Relaxed structures from a DFT study of Zr at the Σ5 (210)[001] symmetric tilt grain boundary in fcc Cu

They can include metastable forms and reference structures, such as a clean host or a free molecule. Learned potentials proposed many of the starting structures, and made any amorphous part.

A slab (Cu179Zr), relaxed in r2SCAN with the first 30 atoms held:
180
Lattice="10.727 0 0 3.5757 7.9954 0 0 0 36.25" pbc="T T F"
Cu 2.678 0.809 16.051
Cu 6.254 0.809 16.051
Cu 9.829 0.809 16.051
Cu 4.466 4.806 16.051
Cu 8.042 4.806 16.051
Cu 11.617 4.806 16.051
Cu 4.466 2.399 16.594
Cu 8.042 2.399 16.594
Cu 11.617 2.399 16.594
Cu 6.254 6.396 16.594
Cu 9.829 6.396 16.594
Cu 13.405 6.396 16.594
Cu 2.678 3.949 17.728
Cu 6.254 3.949 17.728
Cu 9.829 3.949 17.728
Cu 4.466 7.947 17.728
Cu 8.042 7.947 17.728
Cu 11.617 7.947 17.728
Cu 4.466 2.401 18.861
Cu 8.042 2.401 18.861
Cu 11.617 2.401 18.861
Cu 6.254 6.399 18.861
Cu 9.829 6.399 18.861
Cu 13.405 6.399 18.861
Cu 2.678 0.811 19.405
Cu 6.254 0.811 19.405
Cu 9.829 0.811 19.405
Cu 4.466 4.809 19.405
Cu 8.042 4.809 19.405
Cu 11.617 4.809 19.405
Cu 0.887 1.62 6.487
Cu 4.462 1.62 6.487
Cu 8.039 1.62 6.489
Cu 2.676 5.617 6.489
Cu 6.251 5.618 6.489
Cu 9.825 5.618 6.49
Cu 2.675 3.201 7.161
Cu 6.25 3.202 7.162
Cu 9.827 3.202 7.162
Cu 4.463 7.2 7.162
Cu 8.038 7.2 7.163
Cu 11.614 7.199 7.162
Cu 2.675 0.786 7.91
Cu 6.25 0.786 7.91
Cu 9.827 0.786 7.911
Cu 4.463 4.784 7.911
Cu 8.038 4.784 7.912
Cu 11.614 4.784 7.912
Cu 4.463 2.419 8.765
Cu 8.039 2.42 8.765
Cu 11.615 2.42 8.766
Cu 6.251 6.418 8.767
Cu 9.827 6.418 8.766
Cu 13.402 6.418 8.766
Cu 0.888 0.016 9.559
Cu 4.463 0.015 9.56
Cu 8.039 0.016 9.558
Cu 2.676 4.013 9.559
Cu 6.251 4.013 9.559
Cu 9.827 4.013 9.559
Cu 2.676 1.604 10.348
Cu 6.252 1.604 10.348
Cu 9.828 1.605 10.349
Cu 4.464 5.602 10.35
Cu 8.04 5.603 10.35
Cu 11.616 5.603 10.35
Cu 4.465 3.204 11.156
Cu 8.041 3.205 11.156
Cu 11.616 3.205 11.157
Cu 6.252 7.202 11.158
Cu 9.829 7.202 11.157
Cu 13.404 7.202 11.157
Cu 0.889 0.81 11.953
Cu 4.465 0.81 11.953
Cu 8.041 0.81 11.95
Cu 2.677 4.808 11.952
Cu 6.252 4.807 11.951
Cu 9.828 4.808 11.951
Cu 2.677 2.415 12.754
Cu 6.253 2.415 12.755
Cu 9.828 2.415 12.756
Cu 4.465 6.413 12.756
Cu 8.04 6.413 12.756
Cu 11.616 6.413 12.757
Cu 2.677 0.016 13.565
Cu 6.253 0.016 13.563
Cu 9.828 0.016 13.564
Cu 4.465 4.013 13.563
Cu 8.04 4.013 13.563
Cu 11.616 4.014 13.564
Cu 0.889 1.601 14.328
Cu 4.465 1.601 14.327
Cu 8.04 1.6 14.326
Cu 2.678 5.598 14.328
Cu 6.253 5.599 14.327
Cu 9.828 5.598 14.327
Cu 2.679 3.239 15.16
Cu 6.254 3.24 15.161
Cu 9.829 3.24 15.162
Cu 4.466 7.238 15.162
Cu 8.042 7.238 15.161
Cu 11.617 7.238 15.164
Cu 2.677 3.246 20.28
Cu 6.255 3.245 20.294
Cu 9.83 3.242 20.292
Cu 4.465 7.24 20.296
Cu 8.041 7.239 20.296
Cu 11.618 7.24 20.293
Cu 0.886 1.601 21.133
Cu 4.469 1.602 21.131
Cu 8.041 1.603 21.132
Cu 2.686 5.597 21.134
Cu 6.249 5.604 21.136
Cu 9.825 5.599 21.13
Cu 2.677 0.02 21.898
Cu 6.257 0.019 21.886
Cu 9.825 0.016 21.889
Cu 4.465 4.016 21.89
Cu 8.041 4.023 21.886
Cu 11.617 4.019 21.885
Cu 2.676 2.426 22.671
Cu 6.258 2.421 22.703
Cu 9.825 2.42 22.698
Cu 4.464 6.417 22.714
Cu 8.038 6.421 22.708
Cu 11.619 6.408 22.689
Cu 0.875 0.814 23.508
Cu 4.475 0.816 23.505
Cu 8.043 0.816 23.512
Cu 2.67 4.802 23.522
Cu 6.253 4.816 23.513
Cu 9.833 4.809 23.508
Cu 4.467 3.219 24.291
Cu 8.047 3.217 24.292
Cu 11.608 3.217 24.289
Cu 6.244 7.223 24.321
Cu 9.862 7.201 24.276
Cu 13.375 7.196 24.285
Cu 2.675 1.633 25.053
Cu 6.264 1.611 25.108
Cu 9.816 1.616 25.114
Cu 4.444 5.597 25.117
Cu 8.053 5.627 25.094
Cu 11.621 5.611 25.128
Cu 4.522 0 25.883
Cu 8.039 0.031 25.927
Cu 2.666 3.989 25.95
Cu 6.284 4.01 25.892
Cu 9.809 4.043 25.902
Cu 4.402 7.982 25.891
Cu 8.045 2.445 26.715
Cu 4.515 2.498 26.705
Cu 11.555 2.479 26.696
Cu 6.255 6.352 26.688
Cu 9.833 6.437 26.725
Cu 13.391 6.431 26.738
Cu 9.854 0.85 27.544
Cu 6.216 0.87 27.538
Cu 11.61 4.844 27.527
Cu 4.441 4.873 27.525
Cu 8.068 4.858 27.511
Zr 2.675 0.81 27.622
Cu 11.597 7.244 28.329
Cu 9.83 3.233 28.371
Cu 6.251 3.283 28.367
Cu 2.677 3.296 28.459
Cu 8.147 7.171 28.509
Cu 4.368 7.151 28.555
Cu 8.021 1.697 29.107
Cu 6.279 5.7 29.109
Cu 9.908 5.615 29.166
Cu 2.556 5.654 29.198
Cu 0.797 1.633 29.299
Cu 4.557 1.706 29.288
Cu 8.052 4.098 29.797
Cu 4.486 4.174 29.82
Cu 6.361 0.072 29.853
Cu 9.678 0.084 29.862
Cu 11.58 4.011 29.867
Cu 2.708 0.06 30.028

A slab (Cu179Zr), relaxed in r2SCAN with the first 30 atoms held:
180
Lattice="10.727 0 0 3.5757 7.9954 0 0 0 36.25" pbc="T T F"
Cu 2.678 0.809 16.051
Cu 6.254 0.809 16.051
Cu 9.829 0.809 16.051
Cu 4.466 4.806 16.051
Cu 8.042 4.806 16.051
Cu 11.617 4.806 16.051
Cu 4.466 2.399 16.594
Cu 8.042 2.399 16.594
Cu 11.617 2.399 16.594
Cu 6.254 6.396 16.594
Cu 9.829 6.396 16.594
Cu 13.405 6.396 16.594
Cu 2.678 3.949 17.728
Cu 6.254 3.949 17.728
Cu 9.829 3.949 17.728
Cu 4.466 7.947 17.728
Cu 8.042 7.947 17.728
Cu 11.617 7.947 17.728
Cu 4.466 2.401 18.861
Cu 8.042 2.401 18.861
Cu 11.617 2.401 18.861
Cu 6.254 6.399 18.861
Cu 9.829 6.399 18.861
Cu 13.405 6.399 18.861
Cu 2.678 0.811 19.405
Cu 6.254 0.811 19.405
Cu 9.829 0.811 19.405
Cu 4.466 4.809 19.405
Cu 8.042 4.809 19.405
Cu 11.617 4.809 19.405
Cu 0.888 1.621 6.487
Cu 4.463 1.621 6.487
Cu 8.039 1.622 6.489
Cu 2.676 5.619 6.489
Cu 6.251 5.619 6.488
Cu 9.826 5.619 6.489
Cu 2.676 3.203 7.161
Cu 6.251 3.203 7.162
Cu 9.827 3.203 7.162
Cu 4.464 7.201 7.162
Cu 8.039 7.201 7.162
Cu 11.615 7.201 7.162
Cu 2.676 0.787 7.91
Cu 6.251 0.788 7.911
Cu 9.827 0.788 7.91
Cu 4.463 4.785 7.91
Cu 8.039 4.785 7.911
Cu 11.615 4.785 7.911
Cu 4.464 2.421 8.765
Cu 8.039 2.421 8.766
Cu 11.615 2.421 8.765
Cu 6.251 6.419 8.766
Cu 9.827 6.419 8.766
Cu 13.403 6.419 8.766
Cu 0.888 0.017 9.559
Cu 4.464 0.017 9.559
Cu 8.04 0.017 9.559
Cu 2.676 4.015 9.559
Cu 6.252 4.015 9.559
Cu 9.828 4.015 9.559
Cu 2.677 1.606 10.348
Cu 6.252 1.606 10.349
Cu 9.829 1.606 10.349
Cu 4.465 5.604 10.349
Cu 8.04 5.604 10.349
Cu 11.616 5.604 10.35
Cu 4.465 3.206 11.157
Cu 8.041 3.206 11.156
Cu 11.617 3.206 11.156
Cu 6.253 7.204 11.157
Cu 9.829 7.204 11.157
Cu 13.405 7.204 11.157
Cu 0.89 0.811 11.952
Cu 4.465 0.811 11.952
Cu 8.041 0.811 11.951
Cu 2.677 4.809 11.952
Cu 6.253 4.809 11.952
Cu 9.828 4.809 11.951
Cu 2.677 2.416 12.755
Cu 6.252 2.417 12.756
Cu 9.829 2.416 12.755
Cu 4.465 6.414 12.756
Cu 8.04 6.414 12.755
Cu 11.616 6.415 12.757
Cu 2.677 0.017 13.565
Cu 6.253 0.017 13.564
Cu 9.829 0.017 13.564
Cu 4.465 4.015 13.564
Cu 8.041 4.015 13.563
Cu 11.616 4.015 13.563
Cu 0.89 1.602 14.327
Cu 4.465 1.602 14.327
Cu 8.041 1.602 14.326
Cu 2.677 5.599 14.327
Cu 6.253 5.599 14.327
Cu 9.828 5.599 14.326
Cu 2.678 3.241 15.161
Cu 6.254 3.241 15.162
Cu 9.83 3.241 15.161
Cu 4.466 7.238 15.162
Cu 8.042 7.239 15.161
Cu 11.617 7.239 15.163
Cu 2.678 3.243 20.287
Cu 6.253 3.241 20.29
Cu 9.83 3.242 20.291
Cu 4.466 7.238 20.291
Cu 8.041 7.238 20.293
Cu 11.618 7.239 20.293
Cu 0.891 1.6 21.133
Cu 4.466 1.601 21.134
Cu 8.04 1.602 21.132
Cu 2.677 5.599 21.133
Cu 6.253 5.599 21.133
Cu 9.831 5.6 21.133
Cu 2.677 0.016 21.889
Cu 6.253 0.017 21.886
Cu 9.83 0.017 21.885
Cu 4.465 4.015 21.886
Cu 8.04 4.016 21.884
Cu 11.618 4.014 21.885
Cu 2.677 2.417 22.693
Cu 6.252 2.42 22.7
Cu 9.829 2.417 22.697
Cu 4.464 6.414 22.701
Cu 8.039 6.413 22.7
Cu 11.618 6.414 22.704
Cu 0.888 0.808 23.511
Cu 4.465 0.807 23.509
Cu 8.04 0.81 23.504
Cu 2.681 4.802 23.51
Cu 6.248 4.809 23.509
Cu 9.828 4.805 23.504
Cu 4.461 3.208 24.294
Cu 8.039 3.215 24.287
Cu 11.619 3.208 24.291
Cu 6.25 7.207 24.299
Cu 9.828 7.206 24.291
Cu 13.405 7.203 24.292
Cu 2.675 1.606 25.093
Cu 6.256 1.611 25.096
Cu 9.824 1.612 25.093
Cu 4.461 5.603 25.109
Cu 8.04 5.612 25.1
Cu 11.619 5.595 25.098
Cu 0.877 0.008 25.908
Cu 4.47 0.011 25.91
Cu 2.671 3.989 25.925
Cu 6.251 4.01 25.905
Cu 9.833 4.005 25.9
Cu 11.621 7.994 25.893
Cu 4.468 2.416 26.693
Cu 8.043 2.424 26.686
Cu 11.607 2.416 26.691
Cu 6.242 6.425 26.7
Cu 9.85 6.411 26.683
Cu 13.388 6.399 26.693
Cu 2.669 0.815 27.507
Cu 6.286 0.81 27.474
Cu 9.797 0.813 27.475
Cu 4.447 4.806 27.493
Cu 11.621 4.813 27.508
Cu 8.048 4.851 27.473
Cu 6.295 3.206 28.308
Cu 9.783 3.225 28.322
Cu 4.453 7.179 28.34
Cu 8.044 7.202 28.341
Cu 2.678 3.139 28.417
Cu 11.621 7.185 28.367
Cu 0.792 1.638 29.071
Cu 4.548 1.645 29.075
Cu 8.049 1.614 29.107
Cu 2.678 5.582 29.106
Cu 6.25 5.617 29.089
Cu 9.828 5.623 29.099
Cu 6.233 0.039 29.783
Cu 9.854 0.015 29.787
Cu 4.519 4.017 29.78
Cu 11.58 4.003 29.782
Cu 8.021 4.064 29.775
Zr 2.667 0.122 30.066
